Relaxed surfaces of Cd2Be3SSe4 (P21)

Miller indices refer to the conventional cell with roughly a = 6.6 Å, b = 6.3 Å, c = 10.3 Å, beta = 108.8°. A slab's termination, or an adsorbate's site, needn't be the most stable one. Unless it was free, the lattice is the bulk crystal's, which may come from another functional.

A (100) slab (12 Be, 8 Cd, 4 S and 16 Se atoms), relaxed in r2SCAN+rVV10:
40
Lattice="6.3609 0 0 0 10.2756 0 0 0 25.9853" pbc="T T F"
Se 1.039 7.58 7.137
S 3.668 5.136 7.223
Cd 6.084 5.423 7.602
Be 2.874 6.823 7.95
Se 4.188 1.831 8.149
Be 3.365 3.806 8.781
Be 6.132 1.857 8.966
Se 0.991 3.622 9.04
Cd 0.065 8.096 9.51
Se 3.783 7.871 9.657
Cd 3.262 0.192 9.903
Se 0.634 0.313 10.185
Se 4.163 4.536 10.797
Be 0.072 4.306 11.027
Se 0.98 6.315 11.278
Be 3.22 6.521 11.388
Be 0.024 0.922 12.271
Se 4.183 0.547 12.366
Cd 3.084 2.914 12.564
S 0.55 2.977 12.65
S 3.73 7.299 13.336
Cd 6.264 7.361 13.422
Se 1.002 9.729 13.62
Be 3.204 9.353 13.715
Be 0.039 3.755 14.598
Se 4.161 3.96 14.708
Be 3.252 5.97 14.958
Se 0.983 5.74 15.188
Se 3.814 9.963 15.801
Cd 0.082 10.084 16.082
Se 0.603 2.405 16.328
Cd 3.245 2.18 16.475
Se 4.171 6.653 16.945
Be 2.951 8.418 17.02
Be 0.184 6.469 17.205
Se 1.008 8.445 17.836
Be 6.054 3.453 18.035
Cd 2.904 4.852 18.383
Se 4.22 2.695 18.848
S 0.488 5.139 18.762

A (101) slab (18 Be, 12 Cd, 6 S and 24 Se atoms), relaxed in r2SCAN+rVV10:
60
Lattice="6.3609 0 0 0 13.8063 0 0 0 27.6335" pbc="T T F"
Se 1.023 4.727 7.069
Se 4.217 3.106 7.493
Se 1.055 8.822 7.455
Be 3.041 4.884 7.77
Be 6.228 3.37 8.231
Cd 0.024 6.682 8.519
Be 2.843 8.45 8.497
Se 0.468 12.973 8.484
S 3.761 6.609 8.71
Cd 2.832 12.429 9.185
Cd 0.122 10.455 9.275
Se 3.845 10.075 9.595
Cd 3.099 2.418 9.746
S 0.56 2.49 9.972
Be 0.032 0.392 10.274
Se 4.189 0.217 10.712
Be 3.249 6.203 10.767
Se 0.962 6.063 10.966
Se 4.167 4.278 11.311
Be 0.039 4.059 11.358
Se 0.966 9.482 11.67
Be 3.196 9.72 11.766
Se 4.147 7.722 12.146
Se 1.012 13.486 12.169
Be 0.069 7.565 12.388
Be 3.203 13.288 12.6
S 3.719 11.279 13.162
Cd 6.255 11.33 13.174
Se 0.611 3.662 13.461
Cd 3.211 3.426 13.566
Cd 0.03 1.19 14.068
Se 3.791 0.954 14.172
S 0.538 7.143 14.472
Cd 3.074 7.092 14.459
Be 0.023 5.134 15.033
Be 3.249 10.857 15.245
Se 4.193 4.936 15.465
Se 0.967 10.7 15.488
Be 0.016 8.701 15.868
Se 4.146 8.94 15.963
Se 0.987 0.337 16.323
Be 3.219 0.556 16.275
Se 4.142 12.359 16.668
Se 1.008 4.399 16.922
Be 0.068 12.219 16.866
Be 3.212 4.224 17.36
S 3.74 2.126 17.662
Cd 6.28 2.198 17.887
Se 0.664 8.347 18.038
Cd 6.012 5.993 18.448
Cd 3.303 7.967 18.359
S 0.581 11.813 18.923
Se 3.648 5.449 19.15
Be 6.024 9.972 19.136
Cd 3.204 11.74 19.114
Be 3.047 1.245 19.402
Be 6.222 13.538 19.864
Se 1.036 1.51 20.141
Se 4.235 9.6 20.179
Se 4.204 13.695 20.564

A (001) slab (12 Be, 8 Cd, 4 S and 16 Se atoms), relaxed in r2SCAN+rVV10 with the first 18 atoms held:
40
Lattice="6.3609 0 0 0 6.5133 0 0 0 32.1807" pbc="T T F"
Se 0.574 3.881 12.752
Be 0 6.052 12.856
Cd 3.187 3.798 12.969
Se 4.172 6.207 13.29
Se 0.992 0.306 14.712
Cd 0.007 2.715 15.032
Be 3.181 0.461 15.146
Se 3.755 2.632 15.249
S 3.696 5.922 16.931
Be 3.18 3.832 17.046
Cd 6.227 6.031 16.951
Se 0.957 3.664 17.279
Be 3.217 0.538 18.687
Se 4.131 2.601 18.682
Se 0.951 0.642 19.061
Be 0.037 2.705 19.056
Se 4.138 6.092 20.464
Be 0 5.924 20.697
S 3.586 2.66 7.214
Se 0.929 0.234 7.323
Cd 5.997 2.417 7.604
Be 2.944 0.83 7.752
Be 3.184 3.762 8.927
Se 4.109 5.842 8.86
Be 0.061 5.976 9.218
Se 0.927 3.891 9.324
Se 4.128 2.843 10.745
Cd 3.06 0.455 11.034
S 0.516 0.574 11.037
Be 6.359 2.672 10.977
Cd 3.04 3.725 20.754
S 0.52 3.829 20.821
Se 0.564 0.589 22.498
Be 0.052 2.792 22.643
Cd 3.179 0.465 22.79
Se 4.168 2.902 22.98
Be 2.955 4.097 24.311
Cd 6.022 5.603 24.448
Se 0.959 3.405 24.579
Se 3.594 5.929 25.177

A (30-4) slab (36 Be, 24 Cd, 12 S and 48 Se atoms), relaxed in r2SCAN+rVV10:
120
Lattice="6.3609 0 0 0 33.4334 0 0 0 24.4429" pbc="T T F"
Se 1.026 5.396 7.009
Se 3.739 7.694 7.122
Se 1.05 19.575 7.196
Se 4.255 21.219 7.312
Se 4.202 14.907 7.415
Se 1.033 25.435 7.42
Se 4.206 1.755 7.503
S 3.659 27.977 7.451
Se 0.48 32.551 7.459
S 0.461 12.313 7.585
Cd 6.228 7.559 7.76
Cd 2.841 12.806 7.85
Cd 6.076 27.612 7.798
Cd 2.985 32.952 7.809
Be 2.917 5.863 7.903
Be 6.144 14.176 7.932
Be 3.077 19.523 7.868
Be 6.162 1.053 8.032
Be 2.973 26.181 8.037
Be 6.267 21.159 8.064
Se 1.002 15.643 8.978
Cd 0.06 18.099 9.095
Cd 6.305 4.587 9.247
Se 3.798 17.933 9.172
Cd 3.12 22.547 9.22
Be 3.183 29.046 9.168
Se 0.971 29.472 9.163
Cd 3.243 9.005 9.323
Be 3.251 15.707 9.269
Be 0.132 24.586 9.274
Se 4.143 31.096 9.269
Se 1.012 2.184 9.437
Be 3.333 2.574 9.375
S 3.739 4.685 9.429
Be 0.025 11.432 9.417
Se 4.186 24.939 9.404
Be 0.002 31.494 9.375
S 0.586 22.491 9.5
Se 0.628 9.271 9.587
Se 4.145 11.463 9.652
Se 1.002 25.656 11.029
Se 3.784 27.957 11.08
Be 0.085 1.157 11.228
Se 4.177 1.541 11.208
Be 3.222 5.694 11.236
Se 1.02 6.134 11.169
Cd 6.293 14.716 11.246
S 3.744 14.75 11.179
Cd 0.048 28.098 11.199
S 0.547 32.49 11.248
Cd 3.091 32.557 11.203
Se 0.971 12.289 11.286
Be 3.254 12.627 11.338
Be 3.229 25.792 11.303
Se 4.214 7.693 11.398
Cd 3.214 19.286 11.378
Se 0.595 19.402 11.386
Be 0.043 21.565 11.371
Be 0.053 8.14 11.462
Se 4.169 21.716 11.512
Se 0.989 2.226 12.931
Be 3.233 15.801 12.981
Se 1.034 16.248 13.045
Be 3.223 2.376 13.072
Se 3.775 4.539 13.057
Cd 0.034 4.655 13.065
Be 0.073 11.314 13.105
Be 0.048 31.583 13.14
Cd 3.112 9.225 13.196
Se 4.152 11.652 13.157
Be 0.041 18.247 13.207
Se 0.997 22.401 13.235
Be 3.265 22.784 13.214
Cd 6.272 24.818 13.239
S 3.728 24.885 13.195
Cd 3.229 29.277 13.244
S 0.564 9.191 13.264
Se 4.2 17.807 13.274
Se 0.603 29.418 13.363
Se 4.182 31.719 13.414
Se 0.965 12.478 14.79
S 3.766 1.451 14.943
Se 3.809 14.671 14.856
Be 3.206 12.509 15.026
S 0.558 19.256 15.014
Se 4.193 21.757 15.006
Se 1.006 32.436 15.039
Cd 0.062 14.936 15.12
Be 0.153 21.368 15.067
Be 3.182 25.881 15.067
Cd 6.301 1.395 15.223
Be 0.071 8.234 15.174
Cd 3.124 19.355 15.196
Se 0.962 26.278 15.174
Be 3.313 32.789 15.169
Cd 3.241 5.842 15.348
Se 0.617 6.008 15.271
Se 4.152 27.903 15.279
Be 0.002 28.329 15.275
Se 4.183 8.299 15.465
Be 3.087 2.782 16.379
Be 2.982 22.889 16.411
Be 6.154 31.194 16.406
Be 2.964 9.766 16.511
Be 6.097 18.079 16.54
Be 6.258 4.418 16.575
Cd 6.022 11.135 16.593
Cd 6.165 24.422 16.634
Cd 2.895 29.762 16.644
Cd 3.047 16.382 16.683
S 3.642 11.628 16.858
Se 1.025 22.186 16.939
Se 1.021 9.034 17.027
Se 3.66 24.824 16.984
S 0.478 29.398 16.992
Se 4.214 31.94 17.022
Se 1.074 2.723 17.131
Se 4.231 4.367 17.247
Se 0.559 16.247 17.32
Se 4.207 18.546 17.434

A (10-1) slab (12 Be, 8 Cd, 4 S and 16 Se atoms), relaxed in r2SCAN+rVV10 with the first 16 atoms held:
40
Lattice="6.3609 0 0 0 10.2667 0 0 0 26.1234" pbc="T T F"
Se 4.172 8.981 11.201
Be 0 9.442 11.191
Be 3.181 6.977 11.342
Se 0.992 7.438 11.332
Be 0.037 2.559 12.237
Se 4.131 2.946 12.256
Cd 3.047 0.589 12.656
S 0.516 0.536 12.753
Se 3.755 6.194 13.37
Cd 0.007 6.373 13.517
Se 0.957 3.942 13.708
Be 3.18 4.11 13.941
Be 0 10.252 14.772
Se 4.138 0.153 15.005
Cd 3.187 7.989 15.196
Se 0.574 8.168 15.343
Se 3.638 8.276 7.079
Se 0.96 5.943 7.357
Cd 6.126 8.184 7.67
Be 2.85 6.578 8.139
Se 4.125 2.323 8.56
Cd 3.312 10.126 8.929
Be 6.103 1.889 9.148
Se 0.628 10.197 9.146
Cd 6.268 5.586 9.732
S 3.692 5.626 9.806
Be 3.28 3.528 10.223
Se 0.958 3.232 10.311
S 3.702 3.6 15.953
Cd 6.271 3.648 16.141
Se 0.94 1.219 16.459
Be 3.254 1.537 16.538
Be 2.944 5.187 17.07
Be 0.052 7.343 17.403
Se 4.148 6.944 17.488
Se 0.962 5.33 17.792
Be 6.109 0.178 18.005
Se 4.16 0.998 18.499
Cd 2.854 9.045 18.456
S 0.439 8.768 18.875

A (20-1) slab (24 Be, 16 Cd, 8 S and 32 Se atoms), relaxed in r2SCAN+rVV10:
80
Lattice="6.3609 0 0 0 19.4824 0 0 0 25.4482" pbc="T T F"
Se 3.62 8.48 7.011
Se 4.14 5.003 7.14
Se 4.134 13.086 7.134
Se 4.155 0.683 7.275
S 3.625 16.587 7.302
Cd 6.07 8.645 7.624
Cd 6.017 16.596 7.722
Be 6.095 12.842 7.834
Be 6.111 1.061 7.942
Be 6.084 4.663 7.869
Se 0.986 6.415 8.079
Cd 3.316 10.818 8.145
Se 1.014 18.787 8.075
Cd 3.148 2.872 8.236
Be 3.268 6.696 8.318
Be 3.338 14.81 8.329
Be 3.272 18.372 8.3
Se 0.648 10.976 8.407
S 0.556 2.879 8.548
Se 0.975 14.484 8.493
Cd 6.283 6.746 10.53
S 3.737 6.794 10.456
Se 4.172 14.793 10.46
Se 3.804 18.289 10.506
Be 0.022 3.018 10.646
Be 0.038 10.871 10.596
Be 0.071 14.46 10.591
Cd 0.07 18.477 10.565
Se 4.159 3.241 10.689
Se 4.204 10.462 10.653
Se 1.031 9.001 11.307
Be 3.234 8.609 11.453
Cd 3.1 12.658 11.544
Se 1.008 16.239 11.533
Be 3.266 5.04 11.609
Cd 3.236 1.045 11.729
S 0.566 12.664 11.662
Be 3.242 16.463 11.674
Se 0.619 1.228 11.816
Se 0.989 4.695 11.761
Se 3.8 8.527 13.632
Se 4.17 5.06 13.687
Cd 0.056 8.71 13.719
Be 0.085 4.715 13.839
Be 0.062 12.774 13.774
S 3.747 16.573 13.787
Se 4.189 12.998 13.915
Cd 6.281 16.58 13.905
Be 0.054 1.146 13.995
Se 4.212 0.754 14.141
Se 0.979 6.514 14.759
Be 3.202 6.738 14.803
Se 1.024 18.776 14.796
Cd 3.102 3.009 14.918
Cd 3.25 10.76 14.883
Se 0.624 10.948 14.942
Be 3.252 14.777 14.857
Be 3.219 18.366 14.852
S 0.556 2.961 14.992
Se 0.992 14.445 14.988
S 3.737 6.877 16.9
Se 4.155 14.753 16.955
Se 3.829 18.262 17.041
Be 0.087 3.06 17.13
Be 0.092 10.866 17.148
Be 0.157 14.427 17.119
Cd 6.328 6.883 17.213
Cd 0.136 18.419 17.303
Se 4.166 3.34 17.37
Se 4.194 10.451 17.373
Be 2.93 8.694 17.506
Be 2.904 5.092 17.579
Be 2.915 16.396 17.614
Cd 2.837 12.642 17.726
Cd 2.889 1.11 17.824
S 0.445 12.651 18.146
Se 0.974 9.072 18.174
Se 0.96 4.752 18.308
Se 0.953 16.152 18.314
Se 0.44 1.275 18.437

A (10-2) slab (18 Be, 12 Cd, 6 S and 24 Se atoms), relaxed in r2SCAN+rVV10 with the first 24 atoms held:
60
Lattice="6.3609 0 0 0 13.7865 0 0 0 28.4014" pbc="T T F"
Be 0 9.432 11.724
Be 3.181 3.433 11.792
Se 0.992 3.849 11.99
Se 4.138 9.477 12.007
Se 0.957 13.446 12.546
Se 4.172 5.288 12.564
Be 0 5.704 12.761
Be 3.18 13.491 12.829
Se 3.755 1.824 13.253
Cd 0.007 1.918 13.466
Se 0.951 9.717 13.752
Be 3.217 10.054 13.943
S 3.696 12.094 14.387
Cd 6.227 12.003 14.45
Cd 3.047 6.311 14.705
S 0.516 6.22 14.768
Be 0.037 8.26 15.213
Se 4.131 8.598 15.404
Cd 3.187 2.61 15.69
Se 0.574 2.704 15.903
Be 0 4.823 16.326
Be 3.181 12.61 16.394
Se 4.138 4.868 16.609
Se 0.992 13.027 16.592
Se 0.976 8.562 7.274
Se 0.923 4.285 7.735
Se 4.185 10.121 7.84
Be 3 8.347 7.885
Be 6.212 9.881 8.511
Se 3.796 6.436 8.621
Be 2.773 4.483 8.695
Cd 0.111 6.546 8.702
Se 0.974 0.486 9.044
Cd 6.34 2.836 9.694
Be 2.907 1.001 9.776
S 3.7 2.942 9.788
Cd 3.084 10.943 10.039
S 0.534 10.84 10.213
Be 0.087 12.947 10.571
Se 4.14 13.252 10.759
Cd 3.181 7.218 11.114
Se 0.561 7.304 11.25
Se 4.136 0.697 17.225
Se 0.942 8.896 17.172
Be 6.343 1.083 17.313
Be 3.178 8.819 17.458
Se 3.756 10.983 17.871
Cd 0.007 11.165 18.19
Se 0.972 5.066 18.408
Be 3.3 5.481 18.59
Cd 5.968 7.247 18.634
S 3.594 7.508 19.009
S 0.508 1.614 19.331
Be 6.068 3.533 19.367
Cd 3.13 1.79 19.519
Se 4.164 4.105 20.117
Cd 2.975 12.178 20.059
Be 5.995 0.04 20.431
Se 0.488 11.864 20.657
Se 4.112 0.246 21.403

A (102) slab (24 Be, 16 Cd, 8 S and 32 Se atoms), relaxed in r2SCAN+rVV10:
80
Lattice="6.3609 0 0 0 18.9865 0 0 0 26.2115" pbc="T T F"
Se 1.027 2.03 7.034
Se 0.461 6.303 7.057
S 0.461 9.851 7.584
Se 0.946 17.032 7.58
Se 0.927 13.558 7.661
Cd 2.81 5.913 7.867
Cd 2.821 9.761 8.026
Be 2.999 13.701 8.032
Be 2.816 1.911 8.124
Be 2.932 17.313 8.202
Se 4.186 11.93 8.331
Cd 0.118 4.058 8.412
Se 4.157 15.5 8.406
Be 0.072 7.996 8.461
Be 0.099 11.683 8.532
Cd 6.352 0.224 8.615
S 3.731 0.166 8.759
Se 3.843 3.734 8.807
Be 0.169 15.345 8.75
Se 4.214 7.804 8.968
Se 1.025 7.652 10.508
Se 0.636 11.809 10.707
Cd 3.254 11.593 10.812
Be 3.241 0.264 10.855
S 0.565 15.423 10.898
Cd 3.094 15.357 10.879
Se 0.969 3.654 10.964
Be 3.197 3.908 10.996
Be 3.212 7.57 10.988
Se 0.968 0.163 11.109
Se 4.155 2.06 11.829
Se 4.189 17.521 11.837
Be 0.068 13.607 11.894
Be 0.058 17.26 11.897
S 3.727 5.748 11.984
Cd 6.261 5.807 11.988
Cd 0.061 9.601 11.962
Be 0.076 1.967 12.118
Se 3.81 9.401 12.143
Se 4.231 13.485 12.317
Se 1.051 13.307 13.894
Be 3.257 5.838 14.094
Se 0.63 17.39 14.068
Cd 3.081 1.999 14.223
S 0.547 2.057 14.228
Cd 3.242 17.191 14.25
Be 3.239 9.532 14.314
Be 3.248 13.185 14.317
Se 0.974 5.746 14.383
Se 1.009 9.271 14.375
Se 4.149 7.642 15.103
Be 0.031 0.235 15.223
Be 0.016 3.897 15.216
Se 4.15 4.152 15.247
S 3.745 11.368 15.313
Cd 6.275 11.435 15.333
Be 0.061 7.541 15.356
Cd 0.074 15.199 15.4
Se 3.816 14.983 15.505
Se 4.206 0.153 15.703
Se 1.033 0.001 17.244
Se 0.662 4.072 17.404
S 0.55 7.639 17.453
Be 3.35 11.446 17.461
Cd 3.171 7.581 17.597
Be 3.28 15.109 17.68
Cd 3.298 3.747 17.8
Se 0.977 11.292 17.806
Be 3.252 18.796 17.751
Se 1.005 14.862 17.88
Be 6.113 9.479 18.01
Be 5.996 5.894 18.087
Be 6.18 13.09 18.179
Cd 6.002 17.031 18.186
Cd 5.991 1.892 18.345
Se 4.127 9.759 18.631
Se 4.108 13.234 18.551
S 3.642 16.941 18.627
Se 3.641 1.503 19.155
Se 4.207 5.775 19.177
